Relaxed point defects in Mg5ZnO6 (C2/m)

Each is one defect in a periodic cell, named by the atoms that it adds and removes. Nearby atoms may have rearranged, and its site needn't be the most stable one. Unless it was free, the lattice is the bulk crystal's, which may come from another functional.

La in place of one Mg atom (LaMg39O48Zn8, charge +1), loosely relaxed in r2SCAN:
96
Lattice="3.4586 0 -9.7303 -10.3287 0 -0.0095 -3.4351 8.9404 -4.8699" pbc="T T T"
O -1.732 8.807 -13.533
O -4.308 7.415 -13.404
O -9.463 7.452 -13.399
O -6.81 8.931 -13.417
Zn -6.011 4.493 -12.171
Mg -8.584 5.961 -12.183
Mg -3.431 5.958 -12.168
Mg -0.843 7.343 -12.171
Mg -6.008 7.426 -12.175
Zn -8.491 8.887 -12.183
Zn -3.521 8.886 -12.164
O -5.117 2.971 -10.972
O 0.016 2.96 -10.962
O -7.756 4.491 -10.959
O -2.55 7.451 -10.95
O -2.588 4.48 -10.941
O -5.13 5.984 -10.938
O 0.027 5.965 -10.942
O -7.706 7.416 -10.946
O -5.203 8.931 -10.933
O -10.281 8.805 -10.816
Mg -4.23 1.479 -9.785
Mg 0.825 1.476 -9.821
Mg -6.832 3.045 -9.834
Mg -4.274 4.473 -9.751
Mg 0.845 4.508 -9.774
Mg -1.705 3.003 -9.744
Mg -1.714 5.943 -9.732
Mg -6.865 5.953 -9.745
Mg -9.431 7.419 -9.703
Mg -4.303 7.459 -9.729
Mg -6.875 8.927 -9.735
Mg -1.734 8.889 -9.645
O -5.868 1.519 -8.659
O -8.69 3.089 -8.658
O -0.836 1.503 -8.522
O -3.41 2.966 -8.542
O -5.989 4.454 -8.54
O -0.841 4.483 -8.538
O -8.605 5.989 -8.532
O -3.449 5.979 -8.545
O -11.197 7.408 -8.518
O -6.029 7.423 -8.534
O -8.556 8.936 -8.526
O -3.425 8.928 -8.51
La -7.742 1.494 -7.305
Mg -2.571 1.49 -7.305
Mg -5.057 3.029 -7.312
Mg -0.086 3.029 -7.296
Zn -2.575 4.49 -7.302
Zn -7.731 4.568 -7.312
Mg -10.325 5.965 -7.306
Mg -5.147 5.966 -7.315
Mg -2.571 7.422 -7.305
Mg -7.736 7.46 -7.311
Zn -10.306 8.928 -7.305
Zn -5.16 8.932 -7.309
O -4.306 1.504 -6.087
O -1.733 2.966 -6.067
O -9.479 4.454 -6.082
O -4.305 4.485 -6.07
O -6.866 5.99 -6.087
O -1.695 5.979 -6.065
O -9.441 7.42 -6.084
O -4.275 7.407 -6.102
O -12.047 8.928 -6.109
O -6.915 8.936 -6.095
O -6.778 3.088 -5.963
O 0.726 1.522 -5.949
Mg -3.408 8.888 -4.966
Mg -3.438 3.003 -4.866
Mg -0.867 4.473 -4.862
Mg -3.43 5.945 -4.877
Mg -8.606 5.95 -4.874
Mg -6.04 7.421 -4.916
Mg -11.168 7.46 -4.891
Mg -8.597 8.927 -4.886
Mg -5.97 1.475 -4.79
Mg -0.912 1.479 -4.826
Mg -8.64 3.042 -4.785
Mg -5.991 4.507 -4.834
O -7.755 1.513 -3.683
O -2.604 1.512 -3.662
O -7.72 4.489 -3.659
O -2.552 4.48 -3.673
O -10.342 5.983 -3.682
O -5.172 5.964 -3.669
O -10.356 2.972 -3.646
O -5.16 2.959 -3.649
Mg -9.465 1.494 -2.444
Mg -4.3 1.491 -2.441
Mg -6.877 2.99 -2.438
Mg -1.726 2.991 -2.442
Zn -4.297 4.455 -2.444
O -5.995 1.512 -1.217
O -0.845 1.515 -1.194

One O vacancy (Mg40O47Zn8, charge +2), loosely relaxed in r2SCAN:
95
Lattice="3.4586 0 -9.7303 -10.3287 0 -0.0095 -3.4351 8.9404 -4.8699" pbc="T T T"
O -4.291 7.439 -13.403
O -9.454 7.508 -13.402
Zn -0.841 4.475 -12.169
Mg -8.592 5.957 -12.183
Mg -3.416 5.961 -12.167
Mg -5.991 7.43 -12.175
Mg -0.849 7.453 -12.167
Zn -3.463 8.929 -12.157
Zn -8.516 8.822 -12.09
O -7.778 4.509 -10.966
O -5.148 2.916 -10.887
O 0.054 2.962 -10.939
O -2.588 4.457 -10.94
O -5.136 5.957 -10.95
O 0.027 5.997 -10.945
O -7.706 7.411 -10.939
O -2.557 7.445 -10.942
O -5.193 8.935 -10.939
Mg -4.112 1.467 -9.867
Mg -6.942 3.132 -9.86
Mg 0.893 1.478 -9.734
Mg -1.673 2.998 -9.749
Mg -4.281 4.455 -9.745
Mg 0.86 4.489 -9.741
Mg -1.709 5.945 -9.746
Mg -6.869 5.957 -9.742
Mg -9.454 7.448 -9.734
Mg -4.291 7.448 -9.74
Mg -6.861 8.927 -9.732
Mg -1.725 8.933 -9.713
O -8.557 8.937 -8.566
O -3.446 0.028 -8.546
O 1.829 0.038 -8.532
O -0.851 1.507 -8.53
O -8.54 2.924 -8.532
O -3.502 2.911 -8.54
O -5.981 4.387 -8.544
O -0.82 4.461 -8.535
O -8.604 5.967 -8.54
O -3.439 5.954 -8.534
O -11.189 7.439 -8.543
O -6.023 7.408 -8.542
O -3.414 8.933 -8.516
Mg -2.573 1.493 -7.31
Mg -0.016 2.986 -7.29
Zn -7.742 4.475 -7.304
Zn -2.543 4.487 -7.295
Mg -10.311 5.965 -7.307
Mg -5.155 5.97 -7.313
Mg -7.729 7.439 -7.315
Mg -2.566 7.428 -7.32
Zn -10.289 8.927 -7.348
Zn -5.168 8.932 -7.336
Mg -7.905 1.486 -7.191
Mg -5.064 3.112 -7.197
O -6.886 0.03 -6.125
O -4.323 1.498 -6.144
O -6.845 2.919 -6.143
O -1.723 2.963 -6.076
O -9.486 4.462 -6.076
O -6.865 5.965 -6.083
O -1.697 5.998 -6.071
O -9.441 7.448 -6.089
O -4.297 7.394 -6.106
O -6.869 8.935 -6.081
O 0.834 1.513 -6.032
O -4.306 4.499 -6.045
Mg -3.516 8.801 -4.995
Mg -6.015 1.477 -4.884
Mg -0.868 1.476 -4.858
Mg -8.622 3.001 -4.851
Mg -3.427 3.006 -4.857
Mg -11.182 4.48 -4.878
Mg -6.017 4.487 -4.858
Mg -3.434 5.94 -4.871
Mg -8.602 5.95 -4.885
Mg -6.029 7.446 -4.878
Mg -11.174 7.47 -4.889
Mg -8.562 8.932 -4.89
O -7.751 1.507 -3.67
O -2.59 1.513 -3.672
O -10.343 2.965 -3.651
O -5.165 2.961 -3.692
O -7.714 4.461 -3.678
O -2.551 4.49 -3.674
O -10.338 5.999 -3.681
O -5.166 5.997 -3.667
Mg -4.282 1.494 -2.452
Mg -6.862 2.983 -2.465
Zn -9.466 4.492 -2.475
Mg -9.463 1.493 -2.433
Mg -1.728 2.99 -2.449
O -8.648 0.036 -1.151
O -5.953 1.51 -1.247
O -0.796 1.516 -1.142

One interstitial Zn atom (Mg40O48Zn9), loosely relaxed in r2SCAN:
97
Lattice="3.4586 0 -9.7303 -10.3287 0 -0.0095 -3.4351 8.9404 -4.8699" pbc="T T T"
Mg -5.236 8.939 -14.561
O -9.445 7.416 -13.367
O -4.325 7.427 -13.389
O -6.872 8.939 -13.399
O -1.681 8.939 -13.419
Zn -6.022 4.485 -12.172
Mg -8.605 5.943 -12.183
Mg -3.44 5.984 -12.178
Mg -6.015 7.427 -12.173
Mg -0.868 7.426 -12.18
O -7.782 4.47 -10.956
O -5.143 5.982 -10.956
O 0.009 5.965 -10.952
O -7.766 7.416 -10.997
O -2.558 7.429 -10.965
O -10.343 8.939 -10.962
O 0.003 2.944 -10.945
O -5.102 3.012 -10.943
O -2.594 4.485 -10.939
Mg 0.87 1.45 -9.776
Mg -6.928 5.895 -9.797
Mg -1.718 5.945 -9.764
Mg -9.47 7.432 -9.765
Mg -11.976 8.939 -9.801
Mg -4.304 1.506 -9.729
Mg -6.847 3.043 -9.7
Mg -1.732 2.995 -9.721
Mg 0.848 4.436 -9.747
Mg -4.291 4.499 -9.742
Mg -4.316 7.489 -9.707
Mg -6.799 -0.001 -9.577
O -6.231 7.284 -8.678
O -0.849 4.454 -8.55
O -8.674 5.923 -8.553
O -11.14 7.388 -8.556
O -3.151 8.939 -8.62
O -6.011 1.524 -8.498
O -0.891 1.512 -8.521
O -8.631 2.957 -8.537
O -3.457 2.972 -8.532
O -5.989 4.469 -8.542
O -3.453 5.994 -8.539
Zn -5.175 0.003 -7.31
Zn -0.011 0.003 -7.303
Mg -7.762 1.512 -7.319
Mg -2.58 1.512 -7.304
Mg -5.171 2.996 -7.313
Mg -0.006 2.955 -7.308
Zn -7.746 4.452 -7.324
Zn -2.59 4.454 -7.311
Mg -10.333 5.891 -7.318
Mg -5.171 6.019 -7.312
Mg -7.913 7.317 -7.295
Mg -2.427 7.321 -7.331
O -1.773 0 -6.057
O -4.33 1.525 -6.126
O 0.878 1.512 -6.093
O -6.886 2.974 -6.092
O -1.71 2.959 -6.087
O -9.488 4.453 -6.079
O -4.347 4.47 -6.087
O -1.667 5.924 -6.076
O -6.89 5.993 -6.086
O -9.527 7.389 -6.078
O -12.078 8.938 -6.074
O -7.184 8.939 -5.999
O -4.11 7.289 -5.945
Mg -3.548 0 -5.048
Mg -6.036 1.507 -4.896
Mg -8.612 2.995 -4.903
Mg -3.495 3.045 -4.927
Mg -0.856 4.439 -4.872
Mg -6.046 4.502 -4.886
Mg -8.625 5.944 -4.86
Mg -11.197 7.429 -4.869
Mg -6.024 7.488 -4.916
Mg -0.881 1.451 -4.838
Mg -3.41 5.896 -4.83
O -2.797 1.658 -3.81
O -5.155 0 -3.685
O -7.706 1.552 -3.687
O -10.346 2.946 -3.676
O -5.241 3.015 -3.682
O -7.743 4.485 -3.689
O -2.553 4.469 -3.672
O -10.348 5.964 -3.67
O -5.195 5.98 -3.667
Zn -2.692 0.002 -2.772
Mg -9.321 1.616 -2.469
Zn -4.31 4.486 -2.452
Zn -6.901 0.002 -2.446
Mg -4.478 1.622 -2.425
Mg -1.736 2.92 -2.441
Mg -6.899 3.048 -2.447
Zn -0.786 0 -2.119
O -6.092 1.551 -1.208
O -0.675 1.649 -1.075

One Zn vacancy (Mg40O48Zn7, charge -2), loosely relaxed in r2SCAN:
95
Lattice="3.4586 0 -9.7303 -10.3287 0 -0.0095 -3.4351 8.9404 -4.8699" pbc="T T T"
O -9.461 7.428 -13.408
O -4.306 7.438 -13.392
O -1.671 8.926 -13.405
Mg -8.589 5.966 -12.162
Mg -3.427 5.967 -12.186
Mg -6.008 7.436 -12.174
Mg -0.843 7.455 -12.172
O -5.127 2.954 -10.957
O 0.02 2.963 -10.952
O -5.129 5.988 -10.957
O 0.018 5.979 -10.952
O -7.711 7.439 -10.958
O -7.759 4.471 -10.941
O -2.594 4.472 -10.937
O -2.553 7.431 -10.944
O -10.344 8.923 -10.944
Mg -6.871 0.01 -9.74
Mg -4.291 1.486 -9.739
Mg 0.869 1.474 -9.738
Mg -6.902 3.036 -9.666
Mg -1.696 2.991 -9.731
Mg -9.4 4.471 -9.663
Mg -4.277 4.471 -9.748
Mg -6.901 5.905 -9.666
Mg -1.697 5.952 -9.73
Mg -9.458 7.466 -9.748
Mg -4.291 7.455 -9.739
Mg -6.87 8.93 -9.739
O -8.655 2.875 -8.604
O -5.888 4.47 -8.61
O -8.654 6.065 -8.605
O -3.406 0.001 -8.542
O -6.021 1.508 -8.538
O -0.878 1.502 -8.528
O -3.432 2.952 -8.535
O -0.825 4.472 -8.541
O -3.432 5.989 -8.534
O -11.204 7.442 -8.536
O -6.019 7.432 -8.538
Zn -5.162 0.009 -7.303
Zn 0.012 0.012 -7.313
Mg -2.573 1.505 -7.302
Mg -7.737 1.585 -7.309
Mg -5.233 3.022 -7.305
Mg 0.087 3.026 -7.304
Zn -2.571 4.471 -7.305
Mg -10.241 5.916 -7.313
Mg -5.232 5.919 -7.306
Mg -7.736 7.357 -7.311
Mg -2.572 7.437 -7.304
Zn -10.31 8.932 -7.316
Zn -5.157 8.93 -7.296
O -1.738 0 -6.066
O -4.271 1.497 -6.08
O 0.876 1.509 -6.072
O -1.712 2.952 -6.073
O -4.321 4.47 -6.071
O -1.713 5.989 -6.072
O -9.45 7.433 -6.081
O -4.268 7.441 -6.079
O -6.819 2.875 -6.015
O -9.584 4.469 -6.007
O -6.818 6.066 -6.014
Mg -8.571 3.036 -4.951
Mg -6.075 4.47 -4.956
Mg -8.573 5.904 -4.952
Mg -8.602 0.01 -4.879
Mg -6.018 1.475 -4.87
Mg -0.853 1.485 -4.869
Mg -3.449 2.988 -4.879
Mg -0.867 4.47 -4.86
Mg -3.45 5.95 -4.878
Mg -11.18 7.455 -4.88
Mg -6.015 7.467 -4.87
Mg -8.602 8.932 -4.879
O -5.13 0.017 -3.676
O 0.03 0 -3.672
O -7.764 1.501 -3.659
O -2.591 1.511 -3.666
O -10.344 2.952 -3.661
O -5.164 2.961 -3.658
O -7.712 4.471 -3.676
O -2.552 4.47 -3.673
O -10.345 5.988 -3.66
O -5.165 5.977 -3.657
Mg -6.884 2.975 -2.457
Mg -9.467 1.505 -2.442
Mg -4.301 1.486 -2.439
Mg -1.718 2.974 -2.422
Zn -9.465 4.471 -2.445
Zn -4.302 4.469 -2.44
O -8.631 0.001 -1.205
O -3.473 0.016 -1.204
O -6.011 1.513 -1.211
O -0.84 1.503 -1.215

One Zn vacancy (Mg40O48Zn7), loosely relaxed in r2SCAN:
95
Lattice="3.4586 0 -9.7303 -10.3287 0 -0.0095 -3.4351 8.9404 -4.8699" pbc="T T T"
O -4.286 7.396 -13.488
O -9.486 7.431 -13.387
O -6.859 8.936 -13.386
Mg -3.427 5.969 -12.214
Mg -6.007 7.436 -12.174
Mg -0.844 7.476 -12.17
Mg -8.588 5.966 -12.133
O 0.016 2.944 -10.957
O -5.113 2.963 -10.982
O -2.557 4.479 -10.962
O -5.101 5.996 -10.986
O -2.53 7.434 -10.961
O -5.156 8.936 -10.961
O -7.775 4.493 -10.88
O 0.077 5.984 -10.873
O -7.728 7.394 -10.86
Mg -4.238 4.462 -9.775
Mg -4.257 7.47 -9.761
Mg -9.493 7.578 -9.817
Mg -6.873 0.035 -9.73
Mg -1.737 0.006 -9.713
Mg -4.299 1.502 -9.734
Mg 0.873 1.475 -9.728
Mg -6.885 3.046 -9.661
Mg -1.698 2.983 -9.726
Mg 0.878 4.326 -9.732
Mg -6.776 5.905 -9.683
Mg -1.667 5.952 -9.726
O -8.656 2.881 -8.605
O -5.832 4.463 -8.649
O -3.39 5.997 -8.55
O -5.983 7.48 -8.556
O 1.771 0.013 -8.514
O -6.019 1.522 -8.544
O -0.876 1.5 -8.526
O -3.401 2.965 -8.541
O -0.758 4.497 -8.535
O -11.1 7.403 -8.532
O -3.374 8.936 -8.548
O -8.192 5.874 -7.954
Mg -5.178 5.917 -7.414
Zn -5.164 0.046 -7.317
Zn 0.016 0.051 -7.295
Mg -2.573 1.513 -7.303
Mg -7.737 1.611 -7.309
Mg -5.231 3.034 -7.324
Mg 0.088 3.034 -7.285
Zn -2.572 4.467 -7.304
Mg -2.572 7.438 -7.304
Mg -7.736 7.679 -7.308
Mg -10.295 5.917 -7.204
O -7.28 5.873 -6.662
O -6.916 0.012 -6.093
O -4.271 1.496 -6.083
O 0.874 1.524 -6.063
O -1.742 2.966 -6.068
O -4.386 4.497 -6.073
O -1.753 5.997 -6.058
O -4.372 7.403 -6.085
O -9.488 7.477 -6.059
O -12.098 8.935 -6.068
O -6.816 2.879 -6.013
O -9.642 4.463 -5.967
Mg -8.585 3.045 -4.956
Mg -8.6 0.036 -4.887
Mg -3.408 0.006 -4.894
Mg -6.018 1.474 -4.879
Mg -0.846 1.502 -4.873
Mg -3.446 2.981 -4.884
Mg -6.022 4.325 -4.877
Mg -8.695 5.904 -4.933
Mg -3.477 5.951 -4.883
Mg -11.216 7.469 -4.855
Mg -0.908 4.461 -4.83
Mg -5.979 7.579 -4.8
O -5.131 0.01 -3.698
O -7.754 1.495 -3.658
O -2.591 1.51 -3.665
O -5.158 2.943 -3.651
O -7.697 4.494 -3.736
O -5.222 5.983 -3.736
O -10.358 2.963 -3.636
O -2.59 4.477 -3.645
O -10.372 5.994 -3.632
Zn -1.679 0.011 -2.454
Mg -6.889 2.964 -2.456
Zn -6.92 0.008 -2.418
Mg -9.466 1.512 -2.443
Mg -4.302 1.532 -2.438
Mg -1.712 2.965 -2.423
Zn -9.464 4.465 -2.444
Zn -4.303 4.469 -2.438
O -3.472 0.011 -1.179
O -6.013 1.511 -1.211
O -0.848 1.498 -1.217

Mg in place of one Zn atom (Mg41O48Zn7, charge +2), loosely relaxed in r2SCAN:
96
Lattice="3.4586 0 -9.7303 -10.3287 0 -0.0095 -3.4351 8.9404 -4.8699" pbc="T T T"
O -4.28 7.4 -13.475
O -9.479 7.428 -13.392
O -6.851 8.936 -13.389
Mg -8.588 5.964 -12.156
Mg -3.424 5.964 -12.195
Mg -6.006 7.446 -12.177
Mg -0.843 7.443 -12.169
O 0.016 2.938 -10.954
O -5.126 2.969 -10.965
O -2.566 4.473 -10.955
O -5.114 5.979 -10.966
O -2.536 7.427 -10.956
O -5.164 8.936 -10.961
O -7.775 4.497 -10.873
O 0.071 5.984 -10.882
O -7.73 7.399 -10.877
Mg -6.845 2.982 -9.767
Mg 0.816 4.344 -9.824
Mg -4.27 4.459 -9.753
Mg -4.261 7.478 -9.759
Mg -9.498 7.588 -9.828
Mg -6.866 0.013 -9.741
Mg -1.729 0.015 -9.713
Mg -4.29 1.479 -9.741
Mg 0.88 1.486 -9.728
Mg -1.72 2.982 -9.735
Mg -6.766 5.948 -9.741
Mg -1.686 5.949 -9.732
O -5.988 7.477 -8.556
O 1.773 0.022 -8.514
O -6.022 1.513 -8.54
O -0.861 1.513 -8.526
O -8.613 2.953 -8.549
O -3.424 2.972 -8.535
O -5.979 4.434 -8.545
O -0.748 4.497 -8.536
O -3.415 5.979 -8.545
O -11.11 7.405 -8.538
O -3.376 8.934 -8.543
O -8.203 5.96 -7.972
Mg -5.121 5.964 -7.402
Zn -5.145 0.016 -7.327
Zn -0.002 0.013 -7.283
Mg -7.736 1.443 -7.309
Mg -2.571 1.494 -7.307
Mg -5.126 2.966 -7.321
Mg -0.016 2.966 -7.288
Mg -7.738 4.164 -7.307
Zn -2.571 4.47 -7.305
Mg -2.57 7.447 -7.305
Mg -7.736 7.757 -7.309
Mg -10.35 5.964 -7.22
O -7.266 5.96 -6.645
O -6.916 0.022 -6.095
O -4.279 1.513 -6.086
O 0.878 1.511 -6.07
O -6.858 2.953 -6.067
O -1.719 2.97 -6.075
O -9.492 4.435 -6.072
O -4.394 4.498 -6.075
O -1.726 5.978 -6.065
O -4.359 7.404 -6.082
O -9.483 7.473 -6.061
O -12.093 8.935 -6.075
Mg -3.413 0.016 -4.897
Mg 1.724 0.013 -4.869
Mg -6.019 1.484 -4.884
Mg -0.852 1.478 -4.868
Mg -8.627 2.978 -4.852
Mg -3.424 2.982 -4.875
Mg -0.876 4.457 -4.855
Mg -8.702 5.948 -4.876
Mg -3.455 5.949 -4.877
Mg -11.212 7.477 -4.859
Mg -5.956 4.345 -4.786
Mg -5.97 7.588 -4.792
O -5.14 0.027 -3.71
O -7.751 1.511 -3.67
O -2.585 1.509 -3.667
O -5.16 2.938 -3.656
O -10.345 2.969 -3.653
O -7.694 4.493 -3.746
O -2.579 4.472 -3.652
O -10.356 5.976 -3.654
O -5.213 5.984 -3.727
Zn -1.677 0.018 -2.454
Zn -6.917 0.016 -2.421
Mg -9.463 1.492 -2.445
Mg -4.3 1.549 -2.439
Mg -6.885 2.964 -2.432
Mg -1.716 2.965 -2.445
Zn -9.464 4.469 -2.445
Zn -4.303 4.473 -2.438
O -3.458 0.027 -1.169
O -6.015 1.509 -1.211
O -0.845 1.513 -1.21

One interstitial Mg atom (Mg41O48Zn8, charge +2), loosely relaxed in r2SCAN:
97
Lattice="3.4586 0 -9.7303 -10.3287 0 -0.0095 -3.4351 8.9404 -4.8699" pbc="T T T"
O -9.488 7.394 -13.376
O -4.337 7.431 -13.413
Zn -6.047 4.578 -12.184
Mg -8.623 5.955 -12.182
Mg -3.459 5.967 -12.191
Mg -6.035 7.455 -12.191
Zn -3.468 8.936 -12.174
Mg -0.902 7.402 -12.123
O -0.01 2.951 -10.955
O -7.786 4.466 -10.959
O -2.615 4.469 -10.959
O -5.168 5.99 -10.96
O -7.752 7.424 -10.96
O -5.142 3.003 -10.938
O 0.002 5.966 -10.948
O -2.589 7.42 -10.938
O -5.211 8.937 -10.947
Mg -4.32 4.469 -9.755
Mg -1.719 5.897 -9.809
Mg -6.909 5.952 -9.754
Mg -4.335 7.436 -9.781
Mg -9.482 7.45 -9.76
Mg -1.728 8.939 -9.765
Mg -4.299 1.507 -9.723
Mg 0.81 1.484 -9.722
Mg -6.904 3.022 -9.736
Mg -1.735 2.99 -9.745
Mg 0.84 4.455 -9.749
Mg -6.852 -0.001 -9.319
O -8.64 2.949 -8.553
O -6.021 4.477 -8.556
O -3.487 5.932 -8.579
O -8.641 5.963 -8.561
O -11.195 7.41 -8.571
O -6.084 7.427 -8.553
O -8.599 8.939 -8.56
O -3.448 0 -8.545
O 1.714 -0.001 -8.512
O -6.053 1.548 -8.509
O -0.9 1.506 -8.542
O -3.471 2.953 -8.544
O -0.863 4.47 -8.542
Mg -2.414 7.06 -7.455
Mg -5.61 8.935 -7.453
Mg -7.795 1.538 -7.263
Mg -2.598 1.483 -7.32
Mg -5.188 2.986 -7.312
Mg -0.024 2.971 -7.321
Zn -2.607 4.357 -7.309
Zn -7.755 4.467 -7.332
Mg -10.288 5.91 -7.324
Mg -5.21 5.926 -7.332
Mg -7.842 7.399 -7.32
Zn -5.134 0.003 -7.247
Zn -3.464 8.939 -6.72
O -6.932 0 -6.095
O -4.315 1.518 -6.09
O 0.846 1.517 -6.069
O -1.732 2.948 -6.089
O -6.891 2.974 -6.087
O -9.51 4.47 -6.099
O -4.347 4.472 -6.085
O -1.708 5.938 -6.068
O -6.904 5.988 -6.095
O -9.501 7.425 -6.097
O -4.353 7.398 -6.103
O -6.966 8.938 -6.092
Mg -8.614 3.043 -4.951
Mg -3.507 0 -4.942
Mg -6.044 1.49 -4.891
Mg -0.9 1.501 -4.913
Mg -3.471 2.983 -4.879
Mg -6.053 4.484 -4.888
Mg -0.886 4.47 -4.886
Mg -8.631 5.949 -4.887
Mg -3.468 5.919 -4.864
Mg -11.194 7.435 -4.863
Mg -6.083 7.454 -4.86
O -0.031 0 -3.73
O -7.757 1.531 -3.706
O -2.645 1.504 -3.679
O -10.383 3.005 -3.722
O -5.204 2.977 -3.69
O -7.757 4.47 -3.684
O -2.586 4.463 -3.685
O -10.366 5.987 -3.686
O -5.204 5.989 -3.682
Mg -9.303 1.886 -2.599
Zn -6.874 0.004 -2.47
Mg -4.404 1.539 -2.451
Mg -6.853 3.031 -2.455
Mg -1.777 3.011 -2.464
Zn -4.319 4.472 -2.461
O -8.618 0.002 -1.157
O -6.064 1.518 -1.227
O -0.918 1.541 -1.234
Mg -5.209 0 -0.018

One interstitial Mg atom (Mg41O48Zn8), loosely relaxed in r2SCAN:
97
Lattice="3.4586 0 -9.7303 -10.3287 0 -0.0095 -3.4351 8.9404 -4.8699" pbc="T T T"
Mg -10.248 8.939 -14.504
O -9.448 7.417 -13.374
O -4.314 7.425 -13.394
O -6.857 8.939 -13.4
Zn -6.026 4.48 -12.168
Zn -0.853 4.516 -12.18
Mg -8.6 5.94 -12.185
Mg -3.433 5.988 -12.172
Mg -6 7.417 -12.192
Mg -0.862 7.432 -12.182
Zn -8.619 8.935 -12.217
O -7.781 4.467 -10.953
O -5.136 5.988 -10.951
O 0.013 5.971 -10.951
O -7.759 7.405 -11.009
O -2.548 7.429 -10.958
O -5.105 3.009 -10.942
O 0.001 2.962 -10.937
O -2.595 4.488 -10.936
O -10.315 8.938 -10.947
Mg -6.982 8.939 -10.023
Mg 0.879 1.446 -9.778
Mg -6.914 5.894 -9.79
Mg -1.714 5.952 -9.755
Mg -9.457 7.423 -9.764
Mg -1.777 -0.001 -9.698
Mg -4.303 1.504 -9.729
Mg -6.843 3.039 -9.702
Mg -1.734 3.009 -9.706
Mg 0.849 4.437 -9.744
Mg -4.291 4.501 -9.736
Mg -4.311 7.497 -9.686
O -6.232 7.29 -8.659
O -8.679 5.91 -8.553
O 1.762 -0.001 -8.538
O -6.012 1.518 -8.502
O -0.88 1.516 -8.526
O -8.628 2.954 -8.536
O -3.453 2.974 -8.532
O -5.986 4.47 -8.535
O -0.849 4.456 -8.543
O -3.442 5.993 -8.536
O -11.121 7.398 -8.544
O -8.482 8.939 -8.524
Zn 0.004 0.003 -7.3
Mg -7.755 1.506 -7.321
Mg -2.566 1.522 -7.322
Mg -5.165 2.997 -7.315
Mg 0.002 2.952 -7.303
Zn -7.745 4.422 -7.321
Zn -2.593 4.464 -7.302
Mg -10.354 5.885 -7.313
Mg -5.163 6.031 -7.31
Mg -7.943 7.23 -7.265
Mg -2.451 7.363 -7.315
Zn -10.333 8.939 -7.301
O -1.761 0 -6.07
O -4.326 1.53 -6.14
O 0.888 1.512 -6.087
O -6.881 2.966 -6.09
O -1.703 2.954 -6.084
O -9.488 4.452 -6.075
O -4.346 4.471 -6.084
O -1.671 5.93 -6.073
O -6.892 5.977 -6.077
O -9.523 7.382 -6.07
O -12.055 8.939 -6.065
O -7.151 8.939 -6.016
O -4.116 7.299 -5.944
Mg -8.524 -0.001 -4.928
Mg -6.023 1.514 -4.894
Mg -8.607 2.989 -4.894
Mg -3.48 3.043 -4.921
Mg -0.856 4.438 -4.866
Mg -6.045 4.501 -4.884
Mg -11.197 7.434 -4.869
Mg -6.015 7.493 -4.918
Mg -0.876 1.446 -4.816
Mg -8.626 5.93 -4.845
Mg -3.409 5.9 -4.834
O -2.797 1.649 -3.789
O 0.311 0.001 -3.739
O -7.687 1.541 -3.674
O -10.334 2.949 -3.673
O -5.245 3.028 -3.684
O -7.743 4.484 -3.681
O -2.553 4.47 -3.666
O -10.346 5.965 -3.671
O -5.193 5.984 -3.667
Mg -2.957 0 -2.877
Mg -9.345 1.577 -2.454
Mg -4.508 1.709 -2.396
Mg -1.728 2.909 -2.441
Mg -6.919 3.054 -2.444
Zn -0.953 0.002 -2.194
O -6.088 1.557 -1.201
O -0.681 1.641 -1.072

One interstitial Mg atom (Mg41O48Zn8, charge +1, atomic moments summing to 0.7 μB), loosely relaxed in r2SCAN:
97
Lattice="3.4586 0 -9.7303 -10.3287 0 -0.0095 -3.4351 8.9404 -4.8699" pbc="T T T"
Mg -10.247 8.939 -14.467
O -9.459 7.416 -13.381
O -4.318 7.424 -13.395
O -6.863 8.939 -13.409
Zn -6.025 4.483 -12.168
Zn -0.853 4.521 -12.18
Mg -8.599 5.945 -12.184
Mg -3.433 5.979 -12.175
Mg -6.005 7.417 -12.2
Mg -0.863 7.433 -12.166
Zn -8.618 8.936 -12.208
O -5.139 5.98 -10.958
O -7.752 7.405 -10.995
O -2.554 7.433 -10.952
O -5.116 2.995 -10.94
O 0.001 2.962 -10.94
O -7.775 4.467 -10.95
O -2.596 4.482 -10.937
O 0.015 5.971 -10.949
O -10.317 8.939 -10.935
Mg -6.969 8.939 -10.033
Mg -6.899 5.906 -9.778
Mg -1.711 5.949 -9.76
Mg -9.46 7.425 -9.764
Mg -1.76 -0.001 -9.704
Mg -4.305 1.503 -9.726
Mg 0.857 1.466 -9.74
Mg -6.859 3.024 -9.718
Mg -1.735 3.012 -9.707
Mg 0.852 4.444 -9.744
Mg -4.294 4.493 -9.738
Mg -4.303 7.467 -9.736
O -8.663 5.925 -8.557
O -6.141 7.311 -8.631
O 1.764 0 -8.535
O -6.024 1.519 -8.51
O -0.883 1.517 -8.526
O -8.624 2.953 -8.539
O -3.455 2.975 -8.536
O -5.994 4.463 -8.541
O -0.847 4.463 -8.544
O -3.439 5.997 -8.536
O -11.134 7.418 -8.541
O -8.436 8.939 -8.51
Zn 0 0.004 -7.303
Mg -7.756 1.506 -7.305
Mg -2.571 1.523 -7.331
Mg -5.165 2.992 -7.315
Mg 0.002 2.962 -7.305
Zn -7.746 4.417 -7.32
Zn -2.594 4.458 -7.306
Mg -10.35 5.888 -7.315
Mg -5.165 5.976 -7.316
Mg -7.943 7.223 -7.257
Mg -2.442 7.339 -7.323
Zn -10.334 8.939 -7.297
Zn -4.33 8.938 -7.028
O -1.761 0.001 -6.08
O -4.317 1.533 -6.126
O 0.882 1.509 -6.081
O -6.879 2.968 -6.088
O -1.706 2.962 -6.091
O -9.489 4.458 -6.077
O -4.34 4.471 -6.081
O -1.682 5.943 -6.072
O -6.892 5.977 -6.08
O -9.52 7.401 -6.073
O -12.098 8.939 -6.079
O -4.191 7.325 -5.984
O -7.075 8.939 -6.005
Mg -8.552 0 -4.914
Mg -6.025 1.513 -4.895
Mg -0.868 1.476 -4.866
Mg -8.604 2.992 -4.898
Mg -3.465 3.032 -4.909
Mg -0.859 4.447 -4.868
Mg -6.042 4.494 -4.884
Mg -11.199 7.434 -4.865
Mg -6.037 7.473 -4.879
Mg -8.628 5.927 -4.845
Mg -3.424 5.913 -4.849
O -2.705 1.628 -3.762
O 0.201 0 -3.741
O -7.699 1.521 -3.671
O -10.332 2.945 -3.673
O -5.228 3.013 -3.687
O -7.741 4.477 -3.682
O -2.56 4.475 -3.671
O -10.347 5.963 -3.674
O -5.189 5.985 -3.669
Mg -2.961 0 -2.876
Mg -9.335 1.6 -2.462
Mg -4.508 1.716 -2.387
Mg -1.73 2.963 -2.446
Mg -6.915 3.051 -2.444
O -6.085 1.538 -1.203
O -0.756 1.612 -1.114
